Relaxed point defects in RbSm2CuS4 (Cmcm)

Each is one defect in a periodic cell, named by the atoms that it adds and removes. Nearby atoms may have rearranged, and its site needn't be the most stable one. Unless it was free, the lattice is the bulk crystal's, which may come from another functional.

Rb in place of one Sm atom (Cu10Rb11S40Sm19, charge -2), loosely relaxed in r2SCAN:
80
Lattice="-10.0996 -6.9718 0 10.0996 -6.9718 0 0 0 13.9202" pbc="T T T"
S 0.004 -0.015 0.012
Rb -0.001 -8.741 0.731
Sm 3.964 -8.831 0.85
Sm 2.039 -1.854 0.836
Sm -2.042 -1.848 0.836
Sm -3.965 -8.831 0.851
S -4.043 -3.582 1.549
S -0.002 -3.607 1.546
S 4.039 -3.58 1.55
S -2.2 -10.738 1.607
S 2.198 -10.735 1.61
Rb -0.002 -12.404 3.41
Rb -2.002 -5.525 3.42
Rb 2.001 -5.525 3.42
Cu -6.063 -9.263 3.483
Cu -2.024 -9.333 3.499
Cu 2.022 -9.333 3.511
Cu 6.066 -9.267 3.483
S -4.026 -8.052 3.5
S 4.026 -8.054 3.498
S -8.089 -8.027 3.482
S 8.087 -8.027 3.484
Rb -6.007 -5.521 3.508
Rb 6.006 -5.521 3.507
Cu -0.001 -2.299 3.48
S -0.002 -8.066 3.658
S -2.038 -10.657 5.437
S 2.036 -10.657 5.438
S -4.025 -3.642 5.394
S -0.001 -3.649 5.394
S 4.024 -3.641 5.394
Sm -4.022 -8.877 6.095
Sm -0.002 -8.895 6.126
Sm 4.024 -8.877 6.095
Sm -2.018 -1.883 6.088
Sm 2.018 -1.882 6.088
S -6.051 -6.991 6.963
S -2.028 -6.994 7.018
S 2.025 -6.994 7.018
S 6.05 -6.991 6.962
S -0.002 -0.034 6.961
Sm -2.016 -12.096 7.846
Sm 2.011 -12.097 7.847
Sm -4.041 -5.1 7.817
Sm -0.003 -5.106 7.817
Sm 4.038 -5.099 7.817
S -0.001 -10.362 8.535
S -4.033 -10.32 8.518
S 4.03 -10.321 8.519
S -2.019 -3.34 8.506
S 2.014 -3.341 8.505
Cu -0.001 -11.774 10.368
Rb -6.027 -8.458 10.438
Rb 6.026 -8.458 10.441
S -8.037 -5.972 10.432
S 8.036 -5.972 10.432
S -4.042 -5.879 10.434
S 0 -5.881 10.45
S 4.041 -5.879 10.434
Cu -6.074 -4.66 10.442
Cu 6.074 -4.657 10.443
Cu -2.024 -4.646 10.441
Cu 2.025 -4.648 10.44
Rb -0.001 -1.485 10.431
Rb -1.99 -8.437 10.45
Rb 1.989 -8.439 10.453
S -0.002 -10.459 12.206
S -3.974 -10.254 12.33
S 3.976 -10.253 12.329
S -2.009 -3.3 12.349
S 2.01 -3.297 12.346
Sm -1.992 -12.038 13.101
Sm 1.994 -12.032 13.1
Sm 0.002 -5.096 13.096
Sm -4.084 -5.025 13.061
Sm 4.079 -5.026 13.061
S -6.076 -6.978 13.886
S 6.069 -6.975 13.884
S -2.203 -6.763 13.885
S 2.2 -6.766 13.894

Rb in place of one Sm atom (Cu10Rb11S40Sm19, charge -1, atomic moments summing to 0.8 μB), loosely relaxed in r2SCAN:
80
Lattice="-10.0996 -6.9718 0 10.0996 -6.9718 0 0 0 13.9202" pbc="T T T"
S 0 -0.006 0.019
Rb -0.002 -8.732 0.685
Sm -3.981 -8.813 0.825
Sm 3.977 -8.812 0.834
Sm -2.035 -1.853 0.842
Sm 2.031 -1.859 0.839
S 4.043 -3.574 1.548
S -2.19 -10.707 1.613
S 2.181 -10.707 1.613
S -4.048 -3.573 1.551
S -0.004 -3.608 1.55
Rb -0.001 -12.416 3.418
Rb -2.001 -5.526 3.408
Rb 2 -5.525 3.407
Cu -6.063 -9.267 3.482
Cu -2.006 -9.32 3.485
Cu 2.016 -9.323 3.498
Cu 6.064 -9.266 3.487
S -4.021 -8.08 3.497
S 4.024 -8.071 3.501
S -8.084 -8.031 3.484
S 8.086 -8.029 3.486
Rb -6.004 -5.525 3.498
Rb 6.003 -5.524 3.498
Cu 0 -2.299 3.482
S 0.002 -8.123 3.633
S -2.037 -10.648 5.427
S 2.036 -10.648 5.43
S 0 -3.66 5.389
S -4.026 -3.647 5.393
S 4.024 -3.648 5.393
Sm -4.033 -8.886 6.115
Sm 4.034 -8.882 6.113
Sm -2.012 -1.896 6.085
Sm 2.011 -1.896 6.085
Sm -0.003 -8.896 6.166
S -6.051 -6.997 6.966
S -2.025 -6.996 7.008
S 2.021 -6.997 7.011
S 6.051 -6.999 6.966
S -0.002 -0.032 6.969
Sm -2.033 -12.095 7.818
Sm 2.027 -12.095 7.818
Sm -4.032 -5.097 7.814
Sm -0.003 -5.099 7.824
Sm 4.032 -5.099 7.816
S -0.001 -10.382 8.538
S -4.037 -10.323 8.521
S 4.035 -10.324 8.521
S -2.018 -3.338 8.507
S 2.015 -3.34 8.505
Cu -0.003 -11.796 10.38
Rb -6.031 -8.454 10.438
Rb 6.028 -8.454 10.443
Rb -1.992 -8.432 10.443
Rb 1.991 -8.432 10.448
S -8.041 -5.935 10.446
S -4.043 -5.871 10.434
S 4.041 -5.875 10.434
S 8.038 -5.94 10.444
Cu -6.075 -4.663 10.448
Cu 6.073 -4.661 10.445
Cu -2.025 -4.642 10.443
Cu 2.024 -4.645 10.44
Rb -0.001 -1.489 10.433
S -0.001 -5.878 10.453
S 0 -10.483 12.202
S -3.967 -10.257 12.329
S 3.968 -10.26 12.332
S -2.008 -3.292 12.347
S 2.009 -3.291 12.344
Sm -2.013 -12.05 13.127
Sm 2.01 -12.049 13.133
Sm 0.002 -5.084 13.094
Sm -4.073 -5.018 13.064
Sm 4.071 -5.021 13.059
S -6.079 -6.972 13.896
S 6.073 -6.973 13.894
S -2.201 -6.761 13.898
S 2.199 -6.761 13.905

Sm in place of one S atom (Cu10Rb10S39Sm21, charge +1, atomic moments summing to 1 μB), relaxed in r2SCAN:
80
Lattice="-10.0996 -6.9718 0 10.0996 -6.9718 0 0 0 13.9202" pbc="T T T"
S -6.081 -6.938 0.024
S 6.079 -6.937 0.022
S -0.002 -13.919 0.062
Sm -0.001 -8.627 0.344
Sm -4.057 -8.765 0.793
Sm 4.057 -8.767 0.793
Sm -2.031 -1.896 0.841
Sm 2.035 -1.894 0.841
S 0 -3.66 1.542
S -4.085 -3.634 1.548
S -1.921 -10.46 1.58
S 1.923 -10.461 1.576
S 4.084 -3.635 1.551
Rb 0 -12.85 3.479
Sm 0.002 -9.67 3.478
Cu -2.82 -9.604 3.478
Cu 2.823 -9.608 3.479
Cu -6.077 -9.332 3.478
Cu 6.076 -9.334 3.479
S -8.068 -8.136 3.477
S 8.068 -8.137 3.478
S -4.184 -7.94 3.478
S 4.184 -7.94 3.477
Rb -6.114 -5.543 3.478
Rb -1.987 -5.53 3.478
Rb 1.99 -5.53 3.476
Rb 6.115 -5.543 3.476
Cu 0 -2.391 3.478
S -1.92 -10.458 5.38
S 1.923 -10.463 5.377
S 0.001 -3.661 5.413
S -4.082 -3.638 5.405
S 4.088 -3.633 5.407
Sm -2.035 -1.895 6.114
Sm 2.034 -1.897 6.113
Sm -4.056 -8.764 6.163
Sm 4.059 -8.767 6.162
Sm 0.004 -8.627 6.613
S 0.003 -13.921 6.892
S -6.081 -6.938 6.935
S 6.081 -6.935 6.931
S -2.063 -6.862 6.998
S 2.068 -6.863 7
Sm -2.027 -12.113 7.821
Sm 2.026 -12.109 7.822
Sm -4.07 -5.035 7.817
Sm 4.066 -5.036 7.818
Sm -0.001 -5.003 7.851
S -3.974 -10.267 8.514
S 3.977 -10.264 8.514
S -2.046 -3.269 8.533
S 2.045 -3.269 8.532
S -0.001 -10.383 8.604
Cu 0.001 -11.766 10.44
Rb -6.017 -8.432 10.435
Rb -2.026 -8.382 10.438
Rb 2.027 -8.382 10.437
Rb 6.017 -8.432 10.439
S -8.051 -5.93 10.438
S 8.052 -5.93 10.439
S -4.059 -5.844 10.437
S 0.001 -5.848 10.437
S 4.059 -5.843 10.439
Cu -6.078 -4.624 10.439
Cu -2.034 -4.608 10.438
Cu 2.035 -4.607 10.438
Cu 6.08 -4.624 10.439
Rb 0 -1.47 10.438
S 0.001 -10.383 12.274
S -2.045 -3.27 12.343
S 2.047 -3.268 12.343
S -3.975 -10.264 12.362
S 3.976 -10.264 12.361
Sm 0 -5.002 13.024
Sm -2.025 -12.11 13.055
Sm 2.03 -12.111 13.055
Sm -4.069 -5.038 13.058
Sm 4.07 -5.033 13.057
S -2.064 -6.863 13.87
S 2.067 -6.862 13.879

Sm in place of one S atom (Cu10Rb10S39Sm21, charge +3, atomic moments summing to 1 μB), relaxed in r2SCAN:
80
Lattice="-10.0996 -6.9718 0 10.0996 -6.9718 0 0 0 13.9202" pbc="T T T"
S -6.076 -6.933 0.023
S 6.077 -6.933 0.022
S 0 -13.917 0.071
Sm 0.003 -8.604 0.282
Sm -4.088 -8.762 0.791
Sm 4.088 -8.761 0.791
Sm -2.023 -1.902 0.853
Sm 2.023 -1.901 0.854
S -0.001 -3.658 1.542
S -4.093 -3.628 1.543
S 4.091 -3.628 1.543
S -1.896 -10.43 1.57
S 1.896 -10.43 1.566
Rb 0 -12.861 3.478
Sm 0.001 -9.714 3.478
Cu -2.827 -9.618 3.478
Cu 2.828 -9.619 3.479
Cu -6.072 -9.342 3.478
Cu 6.071 -9.342 3.478
S -8.065 -8.14 3.478
S 8.066 -8.141 3.478
S -4.188 -7.949 3.478
S 4.186 -7.948 3.477
Rb -6.114 -5.549 3.476
Rb -1.991 -5.535 3.478
Rb 1.991 -5.535 3.477
Rb 6.115 -5.55 3.478
Cu 0 -2.393 3.478
S -1.895 -10.428 5.389
S 1.898 -10.434 5.387
S 0.001 -3.659 5.414
S -4.091 -3.629 5.413
S 4.094 -3.629 5.413
Sm -2.022 -1.902 6.102
Sm 2.025 -1.902 6.102
Sm -4.088 -8.761 6.165
Sm 4.089 -8.762 6.165
Sm 0.001 -8.606 6.674
S 0.001 -13.918 6.884
S -6.077 -6.933 6.933
S 6.077 -6.932 6.932
S -2.059 -6.866 6.988
S 2.062 -6.867 6.989
Sm -2.022 -12.118 7.836
Sm 2.022 -12.117 7.837
Sm -4.076 -5.022 7.836
Sm 4.075 -5.022 7.836
Sm 0 -4.955 7.87
S -3.964 -10.28 8.505
S 3.964 -10.279 8.505
S -2.052 -3.277 8.533
S 2.052 -3.276 8.533
S -0.001 -10.39 8.616
Cu 0 -11.774 10.439
Rb -6.01 -8.431 10.437
Rb -2.046 -8.384 10.438
Rb 2.048 -8.384 10.438
Rb 6.01 -8.432 10.438
S -8.051 -5.938 10.438
S 0.001 -5.868 10.438
S 8.052 -5.938 10.438
S -4.058 -5.843 10.437
S 4.059 -5.844 10.438
Cu -6.08 -4.625 10.439
Cu -2.023 -4.62 10.438
Cu 2.026 -4.62 10.438
Cu 6.081 -4.625 10.439
Rb 0 -1.468 10.438
S 0.001 -10.389 12.262
S -2.05 -3.276 12.342
S 2.053 -3.276 12.342
S -3.962 -10.278 12.371
S 3.966 -10.279 12.371
Sm -2.022 -12.117 13.04
Sm 2.023 -12.117 13.04
Sm -4.075 -5.022 13.04
Sm 0.001 -4.954 13.006
Sm 4.077 -5.021 13.039
S -2.06 -6.867 13.884
S 2.062 -6.865 13.888

Sm in place of one S atom (Cu10Rb10S39Sm21, charge +5), loosely relaxed in r2SCAN:
80
Lattice="-10.0996 -6.9718 0 10.0996 -6.9718 0 0 0 13.9202" pbc="T T T"
S -1.992 -6.8 -0.001
S -5.96 -6.838 0.08
S 5.967 -6.843 0.079
S 0.004 -13.647 0.346
Sm -3.98 -8.71 0.905
Sm 3.983 -8.704 0.91
Sm -2.112 -1.851 1.021
Sm 2.116 -1.848 1.024
Sm 0.002 -8.444 1.142
S -1.878 -10.405 1.503
S 1.883 -10.403 1.506
S -4.104 -3.542 1.546
S 0.002 -3.517 1.536
S 4.107 -3.543 1.544
Rb 0.002 -12.384 3.518
Cu -6.037 -9.235 3.491
Cu -1.999 -9.214 3.543
Cu 2.001 -9.211 3.546
Cu 6.04 -9.235 3.49
S -8.056 -7.962 3.508
S -4.006 -8.007 3.521
S 4.01 -8.004 3.525
S 8.059 -7.959 3.504
Rb -6.064 -5.441 3.473
Rb -2.044 -5.418 3.487
Rb 2.045 -5.419 3.486
Rb 6.067 -5.44 3.471
Cu 0 -2.258 3.483
S 0 -7.933 3.677
S -2.001 -10.591 5.424
S 2.002 -10.589 5.422
S -4.092 -3.639 5.372
S 0 -3.606 5.384
S 4.094 -3.641 5.372
Sm -2.077 -1.92 6.022
Sm 2.079 -1.922 6.025
Sm 4.036 -8.852 6.141
Sm -4.034 -8.85 6.139
Sm 0 -8.855 6.257
S 0.001 -13.822 6.642
S -6.09 -7.032 7.04
S -2.025 -7.022 7.047
S 2.026 -7.026 7.045
S 6.088 -7.029 7.042
Sm -2.032 -12.09 7.688
Sm 2.033 -12.088 7.687
Sm 0.001 -5.148 7.745
Sm -4.093 -5.144 7.775
Sm 4.086 -5.142 7.774
S -2.112 -3.429 8.401
S 2.109 -3.427 8.407
S -3.966 -10.383 8.543
S 3.966 -10.382 8.546
S 0 -10.43 8.646
Rb -0.004 -1.496 9.134
Cu 0.003 -12.038 10.196
Rb -5.964 -8.382 10.312
Rb 5.965 -8.383 10.317
Rb -1.998 -8.378 10.393
Rb 1.998 -8.38 10.395
S 0 -5.785 10.449
Cu -1.972 -4.527 10.434
Cu 1.972 -4.527 10.437
S -3.955 -5.808 10.486
S 3.951 -5.811 10.485
Cu -5.818 -4.502 10.507
Cu 5.784 -4.487 10.498
S -8.205 -6.071 10.726
S 8.228 -6.093 10.732
Sm 0.017 -0.84 11.961
S -1.894 -2.978 12.263
S 1.91 -2.986 12.27
S -3.998 -10.212 12.363
S 4.011 -10.206 12.372
Sm -3.945 -4.931 13.036
Sm 0 -4.946 13.017
Sm 3.959 -4.937 13.038
Sm -2.309 -12.046 13.294
Sm 2.315 -12.04 13.294
S 1.995 -6.799 13.915

Sm in place of one S atom (Cu10Rb10S39Sm21, charge -1), loosely relaxed in r2SCAN:
80
Lattice="-10.0996 -6.9718 0 10.0996 -6.9718 0 0 0 13.9202" pbc="T T T"
S -6.101 -6.929 0.016
S 6.109 -6.93 0.021
S 0.003 -13.923 0.073
Sm 0.005 -8.582 0.458
Sm -4.064 -8.747 0.778
Sm 4.067 -8.744 0.78
Sm -2.042 -1.91 0.816
Sm 2.039 -1.909 0.816
S 0.001 -3.684 1.548
S -1.934 -10.474 1.597
S 1.939 -10.471 1.593
S -4.09 -3.671 1.553
S 4.092 -3.667 1.552
Rb -0.002 -12.999 3.481
Sm 0.004 -9.926 3.478
Cu -2.78 -9.507 3.471
Cu 2.789 -9.513 3.48
Cu -6.059 -9.378 3.479
Cu 6.058 -9.381 3.478
S -8.044 -8.184 3.476
S 8.043 -8.185 3.477
S -4.232 -7.919 3.48
S 4.233 -7.919 3.476
Rb -1.977 -5.569 3.477
Rb 1.982 -5.568 3.478
Rb -6.145 -5.517 3.472
Rb 6.145 -5.515 3.484
Cu -0.001 -2.421 3.478
S -1.933 -10.467 5.362
S 1.938 -10.472 5.361
S -4.09 -3.668 5.406
S 0.002 -3.684 5.408
S 4.092 -3.666 5.406
Sm -2.034 -1.912 6.138
Sm 2.042 -1.903 6.138
Sm -4.062 -8.74 6.175
Sm 4.064 -8.749 6.178
Sm -0.006 -8.582 6.499
S -0.006 -13.918 6.882
S -6.107 -6.931 6.934
S 6.105 -6.927 6.933
S -2.067 -6.866 7.031
S 2.068 -6.868 7.021
Sm -2.01 -12.089 7.816
Sm 2.018 -12.095 7.815
Sm -4.07 -5.061 7.803
Sm 4.061 -5.051 7.804
Sm -0.009 -5.028 7.839
S -3.982 -10.245 8.52
S 3.981 -10.241 8.523
S -2.052 -3.254 8.544
S 2.043 -3.256 8.543
S 0.001 -10.312 8.551
Cu 0.001 -11.657 10.438
Rb -6.031 -8.424 10.439
Rb -2.024 -8.376 10.438
Rb 2.027 -8.376 10.44
Rb 6.028 -8.424 10.439
S -8.074 -5.887 10.439
S 8.075 -5.889 10.436
S -4.068 -5.841 10.438
S 0 -5.843 10.437
S 4.068 -5.839 10.438
Cu -6.081 -4.604 10.439
Cu -2.039 -4.604 10.436
Cu 2.04 -4.603 10.439
Cu 6.084 -4.604 10.438
Rb -0.001 -1.47 10.439
S 0.001 -10.313 12.325
S -2.046 -3.256 12.33
S 2.049 -3.256 12.332
S -3.977 -10.243 12.355
S 3.983 -10.245 12.357
Sm 0.002 -5.029 13.036
Sm -2.013 -12.096 13.06
Sm 2.012 -12.092 13.061
Sm -4.063 -5.052 13.073
Sm 4.067 -5.059 13.072
S -2.068 -6.868 13.848
S 2.069 -6.867 13.848

Sm in place of one S atom (Cu10Rb10S39Sm21, charge +2, atomic moments summing to 1.5 μB), relaxed in r2SCAN:
80
Lattice="-10.0996 -6.9718 0 10.0996 -6.9718 0 0 0 13.9202" pbc="T T T"
S -6.078 -6.937 0.022
S 6.078 -6.937 0.021
S -0.001 -13.918 0.064
Sm 0.001 -8.626 0.327
Sm -4.067 -8.768 0.798
Sm 4.067 -8.767 0.797
Sm -2.027 -1.899 0.849
Sm 2.028 -1.897 0.85
S -0.001 -3.657 1.54
S -4.086 -3.628 1.545
S 4.084 -3.628 1.546
S -1.916 -10.447 1.574
S 1.917 -10.447 1.571
Rb 0 -12.847 3.477
Sm 0.001 -9.664 3.478
Cu -2.822 -9.608 3.478
Cu 2.823 -9.61 3.479
Cu -6.079 -9.333 3.478
Cu 6.078 -9.335 3.479
S -8.07 -8.135 3.478
S 8.07 -8.136 3.478
S -4.188 -7.944 3.478
S 4.188 -7.944 3.477
Rb -6.112 -5.544 3.477
Rb -1.986 -5.535 3.478
Rb 1.988 -5.535 3.477
Rb 6.114 -5.544 3.477
Cu 0 -2.391 3.478
S -1.916 -10.445 5.385
S 1.918 -10.45 5.383
S 0.001 -3.658 5.415
S -4.084 -3.63 5.411
S 4.088 -3.627 5.411
Sm -2.026 -1.899 6.106
Sm 2.029 -1.899 6.106
Sm -4.067 -8.765 6.159
Sm 4.068 -8.768 6.158
Sm 0.003 -8.628 6.629
S 0.002 -13.92 6.89
S -6.08 -6.937 6.935
S 6.079 -6.936 6.933
S -2.061 -6.864 6.995
S 2.066 -6.864 6.995
Sm -2.023 -12.112 7.827
Sm 2.023 -12.109 7.828
Sm -4.072 -5.03 7.827
Sm 4.07 -5.029 7.827
Sm 0 -4.984 7.86
S -3.971 -10.275 8.508
S 3.973 -10.273 8.509
S -2.048 -3.276 8.531
S 2.047 -3.276 8.531
S -0.001 -10.39 8.609
Cu 0 -11.771 10.439
Rb -6.014 -8.432 10.436
Rb -2.032 -8.385 10.438
Rb 2.033 -8.385 10.437
Rb 6.015 -8.432 10.438
S -8.05 -5.934 10.438
S 0.001 -5.858 10.437
S 8.051 -5.934 10.438
S -4.058 -5.845 10.437
S 4.059 -5.845 10.439
Cu -6.078 -4.625 10.439
Cu -2.029 -4.616 10.437
Cu 2.031 -4.615 10.438
Cu 6.079 -4.625 10.438
Rb 0.001 -1.469 10.438
S 0.001 -10.39 12.27
S -2.046 -3.276 12.344
S 2.049 -3.276 12.345
S -3.97 -10.272 12.367
S 3.973 -10.272 12.366
Sm -2.024 -12.11 13.048
Sm 2.027 -12.11 13.048
Sm -4.071 -5.029 13.049
Sm 0 -4.984 13.015
Sm 4.073 -5.028 13.048
S -2.064 -6.865 13.876
S 2.066 -6.862 13.882

Sm in place of one S atom (Cu10Rb10S39Sm21, charge +4, atomic moments summing to 0.3 μB), loosely relaxed in r2SCAN:
80
Lattice="-10.0996 -6.9718 0 10.0996 -6.9718 0 0 0 13.9202" pbc="T T T"
S -6.023 -6.826 0.044
S -2.001 -6.814 0.001
S 6.022 -6.826 0.038
S 0.002 -13.72 0.338
Sm -4.006 -8.708 0.894
Sm 4.008 -8.708 0.895
Sm -2.118 -1.831 1.005
Sm 2.122 -1.836 1.007
Sm 0.001 -8.558 1.063
S -1.943 -10.436 1.536
S 1.944 -10.435 1.537
S -4.089 -3.55 1.548
S 4.094 -3.556 1.545
S 0 -3.515 1.53
Rb 0.005 -12.382 3.514
Cu -5.992 -9.254 3.488
Cu 6.027 -9.234 3.487
S -8.041 -7.972 3.502
S -4.005 -8 3.522
S 4.018 -7.999 3.521
S 8.058 -7.96 3.5
Rb -6.066 -5.437 3.465
Rb -2.023 -5.433 3.484
Rb 2.025 -5.435 3.486
Rb 6.071 -5.438 3.464
Cu 0 -2.266 3.478
Cu -2.003 -9.237 3.556
Cu 2.012 -9.232 3.556
S 0.003 -7.976 3.629
S 2.009 -10.598 5.45
S -4.088 -3.634 5.377
S 0 -3.594 5.39
S 4.092 -3.642 5.38
S -2.007 -10.601 5.451
Sm -2.077 -1.904 6.019
Sm 2.082 -1.908 6.021
Sm -4.025 -8.849 6.14
Sm 4.028 -8.846 6.139
Sm 0.001 -8.866 6.238
S 0.001 -13.796 6.627
S -6.091 -7.022 7.042
S -2.022 -7.011 7.032
S 2.021 -7.01 7.033
S 6.091 -7.022 7.044
Sm -2.011 -12.087 7.772
Sm 2.009 -12.086 7.77
Sm -4.091 -5.142 7.777
Sm -0.004 -5.141 7.754
Sm 4.089 -5.142 7.778
S -2.115 -3.421 8.408
S 2.11 -3.422 8.408
S -3.975 -10.366 8.547
S 3.974 -10.368 8.545
S -0.001 -10.407 8.679
Rb -0.003 -1.469 9.113
Rb -5.964 -8.376 10.33
Rb 5.962 -8.375 10.331
Cu 0.001 -11.884 10.416
Rb -1.974 -8.393 10.43
Rb 1.972 -8.392 10.429
Cu -1.971 -4.528 10.439
Cu 1.969 -4.526 10.438
S -3.949 -5.816 10.484
S -0.001 -5.785 10.452
S 3.944 -5.815 10.486
Cu -5.783 -4.489 10.496
Cu 5.761 -4.476 10.497
S -8.213 -6.11 10.664
S 8.221 -6.12 10.665
Sm 0.005 -0.874 11.927
S -1.898 -2.994 12.271
S 1.904 -2.997 12.273
S -4.013 -10.198 12.355
S 4.017 -10.196 12.354
Sm 0.002 -4.963 13.035
Sm -3.997 -4.959 13.053
Sm 4 -4.962 13.055
Sm -2.184 -11.947 13.205
Sm 2.189 -11.944 13.208
S 2.001 -6.818 13.916

Sm in place of one Rb atom (Cu10Rb9S40Sm21, charge +2), loosely relaxed in r2SCAN:
80
Lattice="-10.0996 -6.9718 0 10.0996 -6.9718 0 0 0 13.9202" pbc="T T T"
S -6.022 -6.985 0.015
S 6.021 -6.985 0.013
S 0.002 -13.783 0.319
Sm -4.009 -8.859 0.837
Sm -0.002 -8.852 0.84
Sm 4.009 -8.86 0.837
Sm -2.05 -1.862 0.88
Sm 2.049 -1.863 0.882
S -1.923 -10.778 1.629
S 1.919 -10.778 1.629
S -4.028 -3.608 1.569
S 4.027 -3.607 1.569
S -0.002 -3.55 1.579
Sm -0.003 -12.599 3.008
Cu -5.625 -9.483 3.474
Cu 5.627 -9.484 3.472
Cu -1.908 -9.375 3.474
Cu 1.905 -9.377 3.475
S -3.884 -8.079 3.465
S 0 -8.057 3.464
S 3.885 -8.079 3.464
S -8.255 -7.701 3.452
S 8.253 -7.704 3.451
Rb -5.924 -5.566 3.512
Rb 5.926 -5.566 3.512
Rb -1.972 -5.48 3.48
Rb 1.972 -5.479 3.48
Cu 0 -2.135 3.473
S -1.946 -10.754 5.326
S 1.949 -10.753 5.327
S 0 -3.544 5.342
S -4.003 -3.586 5.378
S 4.006 -3.587 5.379
Sm -3.983 -8.892 6.11
Sm 0 -8.906 6.092
Sm 3.989 -8.891 6.109
Sm -2.009 -1.825 6.089
Sm 2.01 -1.826 6.089
S -6.023 -6.987 6.915
S -2 -6.992 6.938
S 2 -6.993 6.935
S 6.023 -6.987 6.917
S 0 -0.01 6.981
Sm -2.016 -12.09 7.811
Sm 2.014 -12.091 7.812
Sm -4.032 -5.108 7.795
Sm -0.001 -5.078 7.776
Sm 4.029 -5.109 7.796
S -4.024 -10.341 8.503
S -0.001 -10.339 8.509
S 4.022 -10.341 8.501
S -2.03 -3.324 8.46
S 2.029 -3.323 8.46
Cu 0 -11.653 10.441
Rb -6.026 -8.459 10.415
Rb 6.026 -8.459 10.415
Rb -1.99 -8.429 10.42
Rb 1.991 -8.429 10.42
S -8.083 -5.938 10.44
S -4.024 -5.871 10.43
S 4.024 -5.871 10.431
S 8.083 -5.938 10.44
S 0.001 -5.819 10.424
Cu -6.079 -4.673 10.436
Cu 6.081 -4.674 10.437
Cu -2.029 -4.603 10.431
Cu 2.032 -4.602 10.432
Rb 0 -1.518 10.353
S -4.023 -10.33 12.373
S 0.001 -10.331 12.366
S 4.025 -10.329 12.372
S -2.02 -3.293 12.386
S 2.023 -3.292 12.386
Sm -2.035 -12.073 13.015
Sm 2.037 -12.072 13.013
Sm -4.019 -5.104 13.045
Sm 4.018 -5.104 13.046
Sm 0.002 -5.055 13.055
S -1.997 -6.994 13.917
S 1.997 -6.997 13.917

Sm in place of one Cu atom (Cu9Rb10S40Sm21, charge +2), loosely relaxed in r2SCAN:
80
Lattice="-10.0996 -6.9718 0 10.0996 -6.9718 0 0 0 13.9202" pbc="T T T"
S -2.008 -6.971 0.006
S 2.011 -6.975 0.008
S 0.001 -0.015 0.095
Sm -2.155 -1.845 0.637
Sm 2.156 -1.845 0.638
Sm -3.994 -8.86 0.857
Sm -0.001 -8.868 0.863
Sm 3.997 -8.861 0.857
S 0 -3.647 1.408
S -4.026 -3.615 1.53
S 4.027 -3.614 1.534
S -2.017 -10.623 1.558
S 2.016 -10.621 1.558
Rb 0.002 -12.367 3.48
Cu -5.951 -9.314 3.476
Cu -2.001 -9.296 3.48
Cu 2.001 -9.295 3.48
Cu 5.953 -9.311 3.484
S -3.995 -8.054 3.48
S 3.997 -8.053 3.48
S 0 -8.046 3.479
S -7.819 -7.932 3.48
S 7.82 -7.932 3.479
Rb -2.044 -5.539 3.479
Rb 2.045 -5.538 3.481
Rb -5.965 -5.414 3.479
Rb 5.968 -5.413 3.481
Sm 0.002 -2.146 3.48
S -2.014 -10.622 5.402
S 2.017 -10.621 5.403
S -4.025 -3.613 5.427
S 4.026 -3.614 5.429
S 0 -3.647 5.552
Sm -3.994 -8.862 6.103
Sm 0.001 -8.864 6.096
Sm 3.996 -8.86 6.103
Sm -2.153 -1.844 6.321
Sm 2.155 -1.84 6.321
S -0.001 -0.01 6.867
S -6.028 -6.964 6.996
S -2.013 -6.971 6.953
S 2.011 -6.97 6.951
S 6.032 -6.964 6.995
Sm -2.011 -12.036 7.831
Sm 2.009 -12.038 7.832
Sm -4.04 -5.1 7.83
Sm 4.041 -5.102 7.83
Sm -0.002 -5.192 7.873
S -4.042 -10.32 8.517
S 0 -10.307 8.524
S 4.041 -10.32 8.516
S -2 -3.361 8.557
S 1.999 -3.362 8.555
Cu 0 -11.649 10.439
Rb -6.041 -8.453 10.439
Rb -2.033 -8.471 10.439
Rb 2.035 -8.471 10.441
Rb 6.041 -8.452 10.439
S 0.001 -5.956 10.439
S -8.081 -5.914 10.44
S -4.045 -5.909 10.44
S 4.046 -5.909 10.44
S 8.081 -5.913 10.439
Cu -6.072 -4.661 10.44
Cu -2.027 -4.708 10.439
Cu 2.029 -4.707 10.439
Cu 6.072 -4.661 10.44
Rb 0.001 -1.47 10.439
S -1.998 -3.362 12.323
S 2.001 -3.36 12.322
S -4.04 -10.321 12.365
S 0.002 -10.306 12.354
S 4.044 -10.321 12.364
Sm -2.005 -12.037 13.048
Sm 2.009 -12.036 13.048
Sm 0.003 -5.191 13.006
Sm -4.038 -5.103 13.05
Sm 4.038 -5.101 13.05
S -6.031 -6.964 13.884
S 6.032 -6.963 13.882
